Relaxed structures from a DFT study of these cases, among others:
- the reaction AlBr2* + F* + HBr(g) → AlBr3* + HF(g) at a top Al atom (originally bonded to 4 F and 2 O) on amorphous AlOF
- the reaction AlBr3* → Al vacancy + AlBr3(g) at a top Al atom (originally bonded to 4 F and 2 O) on amorphous AlOF
- the reaction Al* + 3 F* → Al vacancy + AlF3(g) at a top Al atom (originally bonded to 4 F and 2 O) on amorphous AlOF
- the reaction Al* + 3 F* + 3 HBr(g) → Al vacancy + AlBr3(g) + 3 HF(g) at a top Al atom (originally bonded to 4 F and 2 O) on amorphous AlOF
- the vacancy left by removing a top Al atom (originally bonded to 4 F and 2 O) and 3 F on amorphous AlOF
- gaseous AlBr3
- the reaction AlBr2* + F* + SiBr4(g) → AlBr3* + SiFBr3(g) at a top Al atom (originally bonded to 4 F and 2 O) on amorphous AlOF
- the reaction Al* + 3 F* + 3 SiBr4(g) → Al vacancy + AlBr3(g) + 3 SiFBr3(g) at a top Al atom (originally bonded to 4 F and 2 O) on amorphous AlOF

They can include metastable forms and reference structures, such as a clean host or a free molecule. Learned potentials proposed many of the starting structures, and made any amorphous part.

A slab (Al36Br3F33O36), relaxed in r2SCAN+rVV10 with the first 50 atoms held:
108
Lattice="11.8 0 0 0 11.8 0 0 0 30" pbc="T T F"
F 10.697 7.894 6
F 9.956 0.698 6.312
F 0.081 10.541 6.388
F 7.578 2.884 6.626
F 10.168 3.12 6.922
Al 11.182 9.065 7.038
F 0.736 4.896 7.112
F 4.406 11.67 7.09
F 0.494 1.266 7.216
F 5.581 4.692 7.21
Al 8.903 1.732 7.39
Al 10.992 11.716 7.613
F 3.149 5.864 7.743
O 7.801 0.434 7.751
O 10.007 10.14 7.834
Al 11.315 3.894 7.93
F 7.989 8.231 7.868
F 2.638 10.022 7.952
Al 6.657 3.512 8.078
O 0.449 8.503 8.326
O 5.63 2.116 8.474
Al 1.987 4.706 8.517
Al 3.735 11.307 8.586
O 10.121 1.186 8.706
Al 4.669 5.369 8.722
Al 6.506 0.613 8.793
F 8.25 3.054 8.789
O 0.904 3.211 8.783
F 10.396 4.955 8.819
Al 1.187 1.349 8.881
O 0.516 11.398 8.9
O 2.969 1.115 9.017
O 3.532 3.892 8.958
O 5.281 7.063 9.12
Al 8.951 9.459 9.069
Al 6.886 7.761 9.151
Al 1.305 9.852 9.228
F 1.041 6.029 9.378
O 5.343 11.234 9.398
Al 4.187 2.355 9.492
O 6.14 4.533 9.494
Al 11.675 7.544 9.806
O 9.956 8.141 9.762
O 7.263 9.385 9.835
O 7.86 6.577 10.014
F 2.766 10.49 10.148
Al 9.255 0.782 10.188
F 3.42 5.972 10.242
F 9.342 10.8 10.253
O 7.462 0.971 10.381
F 0.788 1.429 10.6
O 0.725 8.907 10.707
Al 5.919 10.294 10.815
Al 6.984 5.264 10.917
Al 4.428 7.233 10.894
O 4.878 8.917 10.987
O 4.97 2.06 11.073
O 10.995 6.406 11.115
Al 9.273 7.082 11.062
Al 6.709 2.103 11.528
F 2.451 3.466 11.487
O 10.041 1.244 11.603
F 0.045 3.509 11.639
O 7.549 3.665 11.725
O 5.576 6.062 11.717
O 4.687 11.169 11.986
F 2.677 1.129 12.088
Al 1.155 2.144 12.14
Al 11.709 5.192 12.115
O 3.181 7.809 12.172
Al 3.705 9.626 12.244
O 8.239 5.942 12.412
O 9.15 8.249 12.395
Al 0.589 9.407 12.382
F 6.912 9.941 12.354
Al 4.494 1.061 12.598
O 2.075 10.268 12.831
O 1.436 5.454 12.873
O 10.942 10.31 12.892
Al 10.528 0.356 12.969
F 10.307 4.716 12.994
O 6.347 1.282 13.064
Al 2.832 4.186 13.085
Al 8.527 4.311 13.146
O 0.457 0.854 13.203
F 0.673 7.902 13.227
F 4.064 2.902 13.34
Al 9.253 9.786 13.296
Al 2.348 6.909 13.448
Al 5.407 6.055 13.475
O 8.895 11.519 13.613
F 1.611 3.035 13.696
O 3.733 5.591 13.657
Al 8.224 7.341 13.716
F 4.64 9.328 13.808
O 6.38 7.464 13.879
Al 1.847 11.691 13.887
Al 6.41 9.275 13.995
F 3.523 0.475 14.133
Al 7.411 0.528 14.286
Br 9.43 2.531 14.489
O 8.136 9.045 14.451
Br 6.518 4.351 14.677
F 6.36 10.902 14.655
F 2.505 7.546 14.973
Br 9.445 6.289 15.374
F 1.316 11.237 15.377
F 7.262 1.116 15.824

A slab (Al36Br3F33O36), relaxed in r2SCAN+rVV10 with the first 50 atoms held:
108
Lattice="11.8 0 0 0 11.8 0 0 0 30" pbc="T T F"
F 10.697 7.894 6
F 9.956 0.698 6.312
F 0.081 10.541 6.388
F 7.578 2.884 6.626
F 10.168 3.12 6.922
Al 11.182 9.065 7.038
F 0.736 4.896 7.112
F 4.406 11.67 7.09
F 0.494 1.266 7.216
F 5.581 4.692 7.21
Al 8.903 1.732 7.39
Al 10.992 11.716 7.613
F 3.149 5.864 7.743
O 7.801 0.434 7.751
O 10.007 10.14 7.834
Al 11.315 3.894 7.93
F 7.989 8.231 7.868
F 2.638 10.022 7.952
Al 6.657 3.512 8.078
O 0.449 8.503 8.326
O 5.63 2.116 8.474
Al 1.987 4.706 8.517
Al 3.735 11.307 8.586
O 10.121 1.186 8.706
Al 4.669 5.369 8.722
Al 6.506 0.613 8.793
F 8.25 3.054 8.789
O 0.904 3.211 8.783
F 10.396 4.955 8.819
Al 1.187 1.349 8.881
O 0.516 11.398 8.9
O 2.969 1.115 9.017
O 3.532 3.892 8.958
O 5.281 7.063 9.12
Al 8.951 9.459 9.069
Al 6.886 7.761 9.151
Al 1.305 9.852 9.228
F 1.041 6.029 9.378
O 5.343 11.234 9.398
Al 4.187 2.355 9.492
O 6.14 4.533 9.494
Al 11.675 7.544 9.806
O 9.956 8.141 9.762
O 7.263 9.385 9.835
O 7.86 6.577 10.014
F 2.766 10.49 10.148
Al 9.255 0.782 10.188
F 3.42 5.972 10.242
F 9.342 10.8 10.253
O 7.462 0.971 10.381
F 0.759 1.405 10.592
O 0.768 8.866 10.695
Al 6.965 5.277 10.943
Al 4.446 7.247 10.915
Al 5.995 10.332 10.858
Al 9.253 7.07 11.037
O 4.949 2.067 11.065
O 5.012 8.902 11.132
O 10.944 6.369 11.15
Al 6.684 2.137 11.481
F 2.409 3.45 11.483
O 10.02 1.236 11.631
F 0.021 3.462 11.636
O 5.547 6.055 11.745
O 7.502 3.676 11.778
F 2.677 1.106 12.047
O 4.728 11.173 12.02
Al 1.152 2.107 12.126
F 7.326 10.463 12.144
Al 11.586 5.117 12.164
O 3.237 7.804 12.246
O 8.989 8.248 12.305
O 8.155 5.945 12.414
Al 0.601 9.386 12.356
Al 3.82 9.606 12.382
Al 4.469 1.067 12.58
O 10.875 10.222 12.703
Al 10.612 0.212 12.862
O 1.33 5.417 12.897
O 2.101 10.224 12.866
O 6.328 1.331 13.032
F 10.166 4.442 12.978
Al 2.757 4.165 13.085
Al 8.993 9.842 13.053
O 0.473 0.788 13.182
F 0.656 7.879 13.198
F 4.007 2.882 13.327
Al 8.37 4.374 13.261
Al 2.277 6.884 13.447
Al 5.29 6.097 13.498
O 3.634 5.568 13.649
Al 8.054 7.409 13.63
O 9.046 11.538 13.648
F 1.563 2.986 13.693
Al 1.857 11.643 13.913
Al 7.518 0.507 13.998
O 6.271 7.441 14.005
F 4.731 9.486 13.963
F 3.506 0.483 14.129
O 8.03 9.096 14.362
Br 6.32 4.37 14.711
Br 8.895 2.408 14.816
Al 6.295 9.143 14.811
F 6.574 11.168 14.872
F 2.417 7.504 14.981
Br 9.321 6.19 15.221
F 1.3 11.241 15.406
F 5.926 8.995 16.403

A slab (Al36Br3F33O36), relaxed in r2SCAN+rVV10 with the first 50 atoms held:
108
Lattice="11.8 0 0 0 11.8 0 0 0 30" pbc="T T F"
F 10.697 7.894 6
F 9.956 0.698 6.312
F 0.081 10.541 6.388
F 7.578 2.884 6.626
F 10.168 3.12 6.922
Al 11.182 9.065 7.038
F 0.736 4.896 7.112
F 4.406 11.67 7.09
F 0.494 1.266 7.216
F 5.581 4.692 7.21
Al 8.903 1.732 7.39
Al 10.992 11.716 7.613
F 3.149 5.864 7.743
O 7.801 0.434 7.751
O 10.007 10.14 7.834
Al 11.315 3.894 7.93
F 7.989 8.231 7.868
F 2.638 10.022 7.952
Al 6.657 3.512 8.078
O 0.449 8.503 8.326
O 5.63 2.116 8.474
Al 1.987 4.706 8.517
Al 3.735 11.307 8.586
O 10.121 1.186 8.706
Al 4.669 5.369 8.722
Al 6.506 0.613 8.793
F 8.25 3.054 8.789
O 0.904 3.211 8.783
F 10.396 4.955 8.819
Al 1.187 1.349 8.881
O 0.516 11.398 8.9
O 2.969 1.115 9.017
O 3.532 3.892 8.958
O 5.281 7.063 9.12
Al 8.951 9.459 9.069
Al 6.886 7.761 9.151
Al 1.305 9.852 9.228
F 1.041 6.029 9.378
O 5.343 11.234 9.398
Al 4.187 2.355 9.492
O 6.14 4.533 9.494
Al 11.675 7.544 9.806
O 9.956 8.141 9.762
O 7.263 9.385 9.835
O 7.86 6.577 10.014
F 2.766 10.49 10.148
Al 9.255 0.782 10.188
F 3.42 5.972 10.242
F 9.342 10.8 10.253
O 7.462 0.971 10.381
F 0.763 1.399 10.593
O 0.743 8.88 10.703
Al 6.968 5.27 10.929
Al 4.45 7.254 10.899
Al 5.992 10.333 10.855
O 4.937 2.052 11.057
Al 9.25 7.081 11.066
O 5.006 8.907 11.115
O 10.945 6.377 11.171
Al 6.666 2.118 11.485
F 2.485 3.431 11.467
F 0.1 3.546 11.473
O 10.014 1.255 11.628
O 5.557 6.068 11.71
O 7.41 3.683 11.84
O 4.714 11.161 12.009
F 2.669 1.105 12.063
Al 1.16 2.142 12.104
Al 11.707 5.157 12.135
F 7.345 10.468 12.132
O 3.25 7.807 12.24
O 8.999 8.269 12.344
Al 0.561 9.398 12.37
Al 3.799 9.61 12.366
O 8.196 5.947 12.452
Al 4.468 1.05 12.572
O 10.835 10.265 12.739
O 1.474 5.449 12.801
O 2.071 10.237 12.849
Al 10.589 0.26 12.887
O 6.297 1.276 12.999
Al 2.849 4.172 13.059
Al 8.95 9.905 13.071
O 0.459 0.84 13.179
F 0.66 7.882 13.201
F 4.083 2.897 13.338
Al 8.033 4.427 13.419
Al 5.336 6.091 13.459
Al 2.34 6.891 13.457
Al 8.012 7.453 13.644
F 1.61 3.025 13.654
O 3.714 5.555 13.71
O 9.001 11.647 13.7
Br 10.435 4.028 13.807
Al 1.847 11.67 13.886
F 6.339 4.742 13.99
O 6.22 7.488 13.95
F 4.657 9.495 13.968
F 3.505 0.486 14.126
Al 7.425 0.532 14.099
O 7.987 9.139 14.366
Al 6.234 9.166 14.805
F 6.467 11.12 14.865
F 2.412 7.492 14.999
Br 7.908 2.497 15.329
F 1.277 11.259 15.374
Br 8.618 6.144 15.524
F 5.875 8.952 16.392

A slab (Al36Br3F33O36), relaxed in r2SCAN+rVV10 with the first 50 atoms held:
108
Lattice="11.8 0 0 0 11.8 0 0 0 30" pbc="T T F"
F 10.697 7.894 6
F 9.956 0.698 6.312
F 0.081 10.541 6.388
F 7.578 2.884 6.626
F 10.168 3.12 6.922
Al 11.182 9.065 7.038
F 0.736 4.896 7.112
F 4.406 11.67 7.09
F 0.494 1.266 7.216
F 5.581 4.692 7.21
Al 8.903 1.732 7.39
Al 10.992 11.716 7.613
F 3.149 5.864 7.743
O 7.801 0.434 7.751
O 10.007 10.14 7.834
Al 11.315 3.894 7.93
F 7.989 8.231 7.868
F 2.638 10.022 7.952
Al 6.657 3.512 8.078
O 0.449 8.503 8.326
O 5.63 2.116 8.474
Al 1.987 4.706 8.517
Al 3.735 11.307 8.586
O 10.121 1.186 8.706
Al 4.669 5.369 8.722
Al 6.506 0.613 8.793
F 8.25 3.054 8.789
O 0.904 3.211 8.783
F 10.396 4.955 8.819
Al 1.187 1.349 8.881
O 0.516 11.398 8.9
O 2.969 1.115 9.017
O 3.532 3.892 8.958
O 5.281 7.063 9.12
Al 8.951 9.459 9.069
Al 6.886 7.761 9.151
Al 1.305 9.852 9.228
F 1.041 6.029 9.378
O 5.343 11.234 9.398
Al 4.187 2.355 9.492
O 6.14 4.533 9.494
Al 11.675 7.544 9.806
O 9.956 8.141 9.762
O 7.263 9.385 9.835
O 7.86 6.577 10.014
F 2.766 10.49 10.148
Al 9.255 0.782 10.188
F 3.42 5.972 10.242
F 9.342 10.8 10.253
O 7.462 0.971 10.381
F 0.762 1.402 10.591
O 0.765 8.874 10.704
Al 5.937 10.312 10.82
Al 6.986 5.26 10.936
Al 4.456 7.215 10.934
Al 9.274 7.059 11.046
O 4.946 2.056 11.059
O 10.984 6.382 11.123
O 5.016 8.871 11.14
Al 6.677 2.132 11.482
F 2.445 3.428 11.476
O 10.046 1.178 11.627
F 0.053 3.463 11.621
O 7.527 3.654 11.729
O 5.568 6.023 11.752
F 2.676 1.09 12.03
O 4.69 11.143 12.029
Al 1.155 2.092 12.13
Al 11.667 5.137 12.119
O 3.235 7.776 12.242
F 7.156 10.57 12.171
O 8.202 5.902 12.405
O 9.103 8.21 12.378
Al 0.695 9.335 12.388
Al 3.838 9.561 12.418
Al 4.444 1.053 12.568
Al 10.6 0.23 12.926
F 10.254 4.563 12.94
O 1.405 5.4 12.87
O 2.152 10.197 12.904
O 11.029 10.19 12.905
O 6.315 1.263 13
Al 2.799 4.136 13.078
O 0.489 0.777 13.19
Al 8.474 4.274 13.201
F 0.699 7.825 13.217
F 4.039 2.846 13.323
Al 9.35 9.646 13.358
Al 5.368 5.995 13.516
Al 2.34 6.841 13.469
Al 7.326 11.761 13.529
O 9.034 11.387 13.612
F 1.593 2.973 13.686
O 3.695 5.523 13.668
Al 8.123 7.31 13.664
Al 1.852 11.621 13.935
O 6.342 7.353 14.013
F 4.744 9.335 13.962
F 3.492 0.478 14.131
O 8.103 8.996 14.441
Br 9.173 2.405 14.548
Br 6.437 4.271 14.692
Al 6.324 9.01 14.848
F 6.474 10.924 14.759
F 2.47 7.47 14.998
Br 9.427 6.21 15.268
F 1.29 11.204 15.421
F 5.937 8.838 16.431
